Relaxed structures: Pm-3m MgAu(110) on P4mm PbTiO3(100)

6 cells of MgAu(110) on 6 of PbTiO3(100), with [1-12] along [001]; the film is strained by +3.7% and +3.7% in the plane and −2.7% along its normal. The learned potential PET-MAD placed the film on the substrate, for up to three pairs of terminations. DFT then relaxed up to 6 Å on each side of the interface, with the rest of the substrate held and the rest of the film rigid, and the same atoms of each slab alone.

The interface (30 Au, 30 Mg, 90 O, 30 Pb and 30 Ti atoms), relaxed in r2SCAN+rVV10:
210
Lattice="0 8.2659 0 -11.686 0 0 0 0 43.2" pbc="T T F"
O -9.741 2.581 7.151
O -5.845 2.581 7.151
O -1.95 2.581 7.151
Pb -11.676 3.959 7.163
Pb -7.781 3.959 7.163
Pb -3.886 3.959 7.163
O -9.741 6.714 7.151
O -5.845 6.714 7.151
O -1.95 6.714 7.151
Pb -11.676 8.092 7.163
Pb -7.781 8.092 7.163
Pb -3.886 8.092 7.163
O -9.745 0.439 9.012
O -5.849 0.439 9.012
O -1.954 0.439 9.012
Ti -9.734 2.214 8.999
Ti -5.839 2.214 8.999
Ti -1.944 2.214 8.999
O -7.793 2.579 9.031
O -3.898 2.579 9.031
O -0.002 2.579 9.031
O -9.745 4.572 9.012
O -5.849 4.572 9.012
O -1.954 4.572 9.012
Ti -9.734 6.347 8.999
Ti -5.839 6.347 8.999
Ti -1.944 6.347 8.999
O -7.793 6.712 9.031
O -3.898 6.712 9.031
O -0.002 6.712 9.031
O -9.742 2.558 11.003
O -5.847 2.558 11.003
O -1.951 2.558 11.003
Pb -11.678 4.118 11.027
Pb -7.783 4.118 11.027
Pb -3.887 4.118 11.027
O -9.742 6.691 11.003
O -5.847 6.691 11.003
O -1.951 6.691 11.003
Pb -11.678 8.251 11.027
Pb -7.783 8.251 11.027
Pb -3.887 8.251 11.027
O -9.738 0.443 12.937
O -5.843 0.443 12.937
O -1.948 0.443 12.937
Ti -9.738 2.231 12.937
Ti -5.843 2.231 12.937
Ti -1.948 2.231 12.937
O -7.791 2.542 12.937
O -3.895 2.542 12.937
O 0 2.542 12.937
O -9.738 4.576 12.937
O -5.843 4.576 12.937
O -1.948 4.576 12.937
Ti -9.738 6.364 12.937
Ti -5.843 6.364 12.937
Ti -1.948 6.364 12.937
O -7.791 6.676 12.937
O -3.895 6.676 12.937
O 0 6.676 12.937
Pb -7.791 0.016 14.885
Pb -3.895 0.016 14.885
Pb 0 0.016 14.885
O -9.738 2.542 14.885
O -5.843 2.542 14.885
O -1.948 2.542 14.885
Pb -7.791 4.149 14.885
Pb -3.895 4.149 14.885
Pb 0 4.149 14.885
O -9.738 6.676 14.885
O -5.843 6.676 14.885
O -1.948 6.676 14.885
O -9.738 0.443 16.833
O -5.843 0.443 16.833
O -1.948 0.443 16.833
Ti -9.738 2.231 16.833
Ti -5.843 2.231 16.833
Ti -1.948 2.231 16.833
O -7.791 2.542 16.833
O -3.895 2.542 16.833
O 0 2.542 16.833
O -9.738 4.576 16.833
O -5.843 4.576 16.833
O -1.948 4.576 16.833
Ti -9.738 6.364 16.833
Ti -5.843 6.364 16.833
Ti -1.948 6.364 16.833
O -7.791 6.676 16.833
O -3.895 6.676 16.833
O 0 6.676 16.833
Pb -7.791 0.016 18.78
Pb -3.895 0.016 18.78
Pb 0 0.016 18.78
O -9.738 2.542 18.78
O -5.843 2.542 18.78
O -1.948 2.542 18.78
Pb -7.791 4.149 18.78
Pb -3.895 4.149 18.78
Pb 0 4.149 18.78
O -9.738 6.676 18.78
O -5.843 6.676 18.78
O -1.948 6.676 18.78
O -5.842 0.439 20.742
O -1.963 0.447 20.749
Ti -9.707 2.248 20.719
Ti -5.847 2.239 20.723
Ti -1.966 2.243 20.69
O -11.671 2.566 20.74
O -7.796 2.563 20.727
O -9.765 4.589 20.728
Ti -9.726 6.385 20.711
Ti -5.825 6.397 20.722
Ti -1.965 6.378 20.699
O -3.89 6.698 20.724
O -0.023 6.689 20.745
O -9.737 0.459 20.782
O -3.904 2.547 20.783
O -5.844 4.596 20.842
O -1.929 4.584 20.754
O -7.781 6.691 20.813
Pb -11.638 4.196 22.475
Pb -0.048 0.05 22.564
O -1.867 2.528 22.647
Pb -7.638 0.067 22.655
Pb -3.882 0.065 22.678
O -5.958 2.44 22.709
Pb -7.733 4.178 22.711
Pb -3.955 4.229 22.677
O -9.842 6.612 22.673
O -2.036 6.687 22.739
O -5.714 6.785 22.722
O -9.72 2.624 22.772
O -5.865 4.514 24.396
O -7.784 6.642 24.434
Ti -1.982 2.332 24.463
O -3.857 2.542 24.487
Ti -9.654 6.638 24.516
O -9.896 0.402 24.616
Ti -9.678 2.18 24.64
Ti -5.75 2.262 24.631
Ti -5.857 6.263 24.616
Ti -1.944 6.351 24.615
O -1.823 0.561 24.741
O -1.764 4.534 24.694
O -0.062 6.84 24.699
O -11.673 2.567 24.767
O -5.785 0.479 24.924
O -7.828 2.549 24.932
O -3.869 6.411 24.977
O -9.904 4.992 25.297
Mg -0.057 4.311 25.761
Mg -0.074 0.312 25.883
Mg -5.752 0.22 26.949
Mg -7.679 2.938 26.946
Mg -3.809 5.752 26.967
Au -4.897 2.98 27.267
Mg -9.555 5.499 27.252
Au -6.655 5.797 27.282
Au -8.877 8.211 27.302
Au -2.736 0.206 27.406
Au -10.447 2.473 27.371
Au -0.926 6.244 27.382
Au -0.84 1.5 29.216
Au -2.986 4.234 29.225
Mg -0.079 4.217 29.216
Au -6.807 1.463 29.286
Au -8.591 4.152 29.339
Au -4.903 7.08 29.331
Mg -3.854 1.556 29.382
Mg -5.809 4.277 29.418
Au -10.754 7.019 29.371
Mg -7.797 7 29.437
Mg -9.639 1.415 29.535
Mg -2.07 7.001 29.552
Au -8.784 0.086 31.622
Mg -5.863 0.086 31.622
Au -2.941 0.086 31.622
Mg -0.02 0.086 31.622
Au -10.732 2.841 31.622
Mg -7.811 2.841 31.622
Au -4.889 2.841 31.622
Mg -1.968 2.841 31.622
Mg -9.758 5.597 31.622
Au -6.837 5.597 31.622
Mg -3.915 5.597 31.622
Au -0.994 5.597 31.622
Au -6.844 1.461 33.849
Au -1.001 1.461 33.849
Au -8.792 4.216 33.849
Au -2.949 4.216 33.849
Au -10.739 6.971 33.849
Au -4.896 6.971 33.849
Mg -9.761 1.464 33.852
Mg -3.918 1.464 33.852
Mg -5.866 4.219 33.852
Mg -0.023 4.219 33.852
Mg -7.813 6.974 33.852
Mg -1.97 6.974 33.852
Au -8.792 0.081 35.978
Au -2.949 0.081 35.978
Au -10.74 2.836 35.978
Au -4.897 2.836 35.978
Au -6.845 5.591 35.978
Au -1.002 5.591 35.978
Mg -5.869 0.084 36.102
Mg -0.026 0.084 36.102
Mg -7.817 2.839 36.102
Mg -1.974 2.839 36.102
Mg -9.764 5.595 36.102
Mg -3.921 5.595 36.102

The strained slab of Pm-3m MgAu(110) alone (30 Au and 30 Mg atoms), relaxed in r2SCAN+rVV10:
60
Lattice="0 8.2659 0 -11.686 0 0 0 0 22.4" pbc="T T F"
Mg -5.888 0.072 6.717
Mg -0.047 0.077 6.72
Mg -7.839 2.827 6.719
Mg -1.992 2.827 6.717
Mg -9.785 5.582 6.719
Mg -3.943 5.586 6.72
Au -8.804 0.069 6.842
Au -2.964 0.07 6.84
Au -10.764 2.829 6.84
Au -4.917 2.827 6.843
Au -6.865 5.585 6.843
Au -1.018 5.581 6.843
Mg -9.78 1.456 8.973
Au -6.858 1.453 8.969
Mg -3.938 1.453 8.974
Au -1.021 1.453 8.975
Au -8.805 4.21 8.97
Mg -5.883 4.21 8.975
Au -2.962 4.208 8.963
Mg -0.042 4.209 8.976
Au -10.753 6.966 8.963
Mg -7.832 6.964 8.977
Au -4.911 6.967 8.97
Mg -1.99 6.963 8.976
Au -8.803 0.076 11.203
Mg -5.881 0.076 11.203
Au -2.96 0.076 11.203
Mg -0.038 0.076 11.203
Au -10.751 2.832 11.203
Mg -7.829 2.832 11.203
Au -4.908 2.832 11.203
Mg -1.986 2.832 11.203
Mg -9.777 5.587 11.203
Au -6.855 5.587 11.203
Mg -3.934 5.587 11.203
Au -1.012 5.587 11.203
Mg -9.779 1.454 13.433
Au -6.862 1.451 13.43
Mg -3.936 1.454 13.433
Au -1.02 1.451 13.43
Au -8.81 4.207 13.43
Mg -5.884 4.209 13.433
Au -2.967 4.207 13.43
Mg -0.041 4.209 13.433
Au -10.758 6.962 13.43
Mg -7.832 6.964 13.433
Au -4.915 6.962 13.43
Mg -1.989 6.964 13.433
Au -8.811 0.071 15.559
Au -2.968 0.071 15.559
Au -10.759 2.826 15.559
Au -4.916 2.826 15.559
Au -6.863 5.582 15.559
Au -1.02 5.582 15.559
Mg -5.888 0.074 15.683
Mg -0.045 0.074 15.683
Mg -7.835 2.829 15.683
Mg -1.992 2.829 15.683
Mg -9.783 5.585 15.683
Mg -3.94 5.585 15.683

The interface (30 Au, 30 Mg, 90 O, 30 Pb and 30 Ti atoms), relaxed in r2SCAN+rVV10:
210
Lattice="0 8.2659 0 -11.686 0 0 0 0 43.2" pbc="T T F"
O -11.683 2.51 7.103
O -7.788 2.51 7.103
O -3.892 2.51 7.103
O -11.683 6.643 7.103
O -7.788 6.643 7.103
O -3.892 6.643 7.103
O -9.738 0.468 7.213
O -5.842 0.468 7.213
O -1.947 0.468 7.213
O -9.738 4.601 7.213
O -5.842 4.601 7.213
O -1.947 4.601 7.213
Ti -9.741 2.236 7.291
Ti -5.845 2.236 7.291
Ti -1.95 2.236 7.291
Ti -9.741 6.369 7.291
Ti -5.845 6.369 7.291
Ti -1.95 6.369 7.291
Pb -7.791 0.076 8.956
Pb -3.896 0.076 8.956
Pb 0 0.076 8.956
Pb -7.791 4.209 8.956
Pb -3.896 4.209 8.956
Pb 0 4.209 8.956
O -9.738 2.512 9.101
O -5.843 2.512 9.101
O -1.948 2.512 9.101
O -9.738 6.645 9.101
O -5.843 6.645 9.101
O -1.948 6.645 9.101
O -9.74 0.462 11.067
O -5.844 0.462 11.067
O -1.949 0.462 11.067
Ti -9.745 2.227 11.086
Ti -5.849 2.227 11.086
Ti -1.954 2.227 11.086
O -7.79 2.549 11.064
O -3.894 2.549 11.064
O 0.001 2.549 11.064
O -9.74 4.594 11.067
O -5.844 4.594 11.067
O -1.949 4.594 11.067
Ti -9.745 6.36 11.086
Ti -5.849 6.36 11.086
Ti -1.954 6.36 11.086
O -7.79 6.682 11.064
O -3.894 6.682 11.064
O 0.001 6.682 11.064
Pb -7.791 0.016 13
Pb -3.895 0.016 13
Pb 0 0.016 13
O -9.738 2.542 13
O -5.843 2.542 13
O -1.948 2.542 13
Pb -7.791 4.149 13
Pb -3.895 4.149 13
Pb 0 4.149 13
O -9.738 6.676 13
O -5.843 6.676 13
O -1.948 6.676 13
O -9.738 0.443 14.947
O -5.843 0.443 14.947
O -1.948 0.443 14.947
Ti -9.738 2.231 14.947
Ti -5.843 2.231 14.947
Ti -1.948 2.231 14.947
O -7.791 2.542 14.947
O -3.895 2.542 14.947
O 0 2.542 14.947
O -9.738 4.576 14.947
O -5.843 4.576 14.947
O -1.948 4.576 14.947
Ti -9.738 6.364 14.947
Ti -5.843 6.364 14.947
Ti -1.948 6.364 14.947
O -7.791 6.676 14.947
O -3.895 6.676 14.947
O 0 6.676 14.947
Pb -7.791 0.016 16.895
Pb -3.895 0.016 16.895
Pb 0 0.016 16.895
O -9.738 2.542 16.895
O -5.843 2.542 16.895
O -1.948 2.542 16.895
Pb -7.791 4.149 16.895
Pb -3.895 4.149 16.895
Pb 0 4.149 16.895
O -9.738 6.676 16.895
O -5.843 6.676 16.895
O -1.948 6.676 16.895
O -9.738 0.443 18.843
O -5.843 0.443 18.843
O -1.948 0.443 18.843
Ti -9.738 2.231 18.843
Ti -5.843 2.231 18.843
Ti -1.948 2.231 18.843
O -7.791 2.542 18.843
O -3.895 2.542 18.843
O 0 2.542 18.843
O -9.738 4.576 18.843
O -5.843 4.576 18.843
O -1.948 4.576 18.843
Ti -9.738 6.364 18.843
Ti -5.843 6.364 18.843
Ti -1.948 6.364 18.843
O -7.791 6.676 18.843
O -3.895 6.676 18.843
O 0 6.676 18.843
Pb -3.897 0.016 20.742
O -5.835 2.548 20.748
Pb -3.948 4.155 20.75
O -1.912 6.723 20.741
Pb -0.011 0.022 20.753
O -9.79 2.511 20.808
O -1.883 2.526 20.796
Pb -11.655 4.098 20.776
Pb -7.786 4.12 20.763
O -9.714 6.681 20.819
O -5.907 6.702 20.768
Pb -7.804 8.261 20.786
O -7.777 2.527 22.612
O -3.902 2.537 22.643
O -3.887 6.657 22.556
O -5.867 0.351 22.744
O -1.924 0.488 22.724
Ti -5.88 2.141 22.721
Ti -1.978 2.269 22.734
O -9.756 4.531 22.715
O -1.957 4.528 22.728
O -5.805 4.641 22.661
Ti -1.984 6.33 22.705
O -0.004 6.705 22.69
Ti -9.776 6.29 22.757
Ti -5.812 6.452 22.776
Ti -9.694 2.294 22.892
O -11.674 2.506 22.92
O -7.818 6.628 22.891
O -9.706 0.466 22.991
Pb -4.032 4.162 24.43
O -5.832 2.614 24.508
Pb -7.59 4.269 24.513
O -2.034 6.734 24.515
Pb -0.103 8.217 24.493
Pb -3.828 0.034 24.623
Pb -0.2 4.054 24.732
O -5.524 6.53 24.713
O -9.929 6.561 24.744
O -2.132 2.613 24.75
O -9.436 2.666 24.752
Pb -8.131 8.126 24.767
Mg -10.406 6.072 26.714
Mg -5.234 6.117 26.682
Mg -2.538 2.674 26.755
Mg -9.032 2.809 26.766
Au -1.54 5.805 27.233
Au -6.049 3.197 27.264
Au -7.826 5.573 27.348
Au -3.767 0.248 27.495
Au -9.592 0.283 27.522
Mg -0.8 0.263 27.488
Mg -6.674 0.46 27.471
Au -11.625 3.062 27.478
Au -3.788 4.506 28.493
Au -9.679 4.413 29.314
Au -7.788 1.853 29.445
Mg -4.754 1.901 29.436
Au -5.569 7.129 29.413
Au -1.961 1.727 29.471
Mg -6.62 4.479 29.527
Mg -0.962 4.455 29.502
Mg -2.746 7.035 29.482
Au -11.409 7.064 29.46
Mg -8.537 7.13 29.521
Mg -10.622 1.689 29.581
Au -9.597 0.316 31.711
Mg -6.676 0.316 31.711
Au -3.754 0.316 31.711
Mg -0.833 0.316 31.711
Au -11.545 3.071 31.711
Mg -8.623 3.071 31.711
Au -5.702 3.071 31.711
Mg -2.78 3.071 31.711
Mg -10.571 5.826 31.711
Au -7.649 5.826 31.711
Mg -4.728 5.826 31.711
Au -1.806 5.826 31.711
Mg -10.573 1.693 33.941
Au -7.656 1.69 33.938
Mg -4.731 1.693 33.941
Au -1.813 1.69 33.938
Au -9.604 4.446 33.938
Mg -6.678 4.448 33.941
Au -3.761 4.446 33.938
Mg -0.835 4.448 33.941
Au -11.552 7.201 33.938
Mg -8.626 7.204 33.941
Au -5.709 7.201 33.938
Mg -2.783 7.204 33.941
Au -9.605 0.31 36.067
Au -3.762 0.31 36.067
Au -11.553 3.065 36.067
Au -5.71 3.065 36.067
Au -7.657 5.821 36.067
Au -1.814 5.821 36.067
Mg -6.682 0.313 36.191
Mg -0.839 0.313 36.191
Mg -8.629 3.069 36.191
Mg -2.786 3.069 36.191
Mg -10.577 5.824 36.191
Mg -4.734 5.824 36.191
